Relaxed surfaces of LaBa2W2N6 (I4/mmm)

Miller indices refer to the conventional cell with roughly a = 4.0 Å, c = 21.3 Å. A slab's termination, or an adsorbate's site, needn't be the most stable one. Unless it was free, the lattice is the bulk crystal's, which may come from another functional.

A (001) slab (2 Ba, 1 La, 6 N and 2 W atoms), relaxed in r2SCAN:
11
Lattice="4.0252 0 0 0 4.0252 0 0 0 23.5516" pbc="T T F"
N 0 0 7.911
Ba 2.013 2.013 7.897
W 0 0 9.714
N 2.013 0 10.083
N 0 2.013 10.083
La 2.013 2.013 11.776
N 2.013 0 13.469
N 0 2.013 13.469
W 0 0 13.838
N 0 0 15.641
Ba 2.013 2.013 15.655
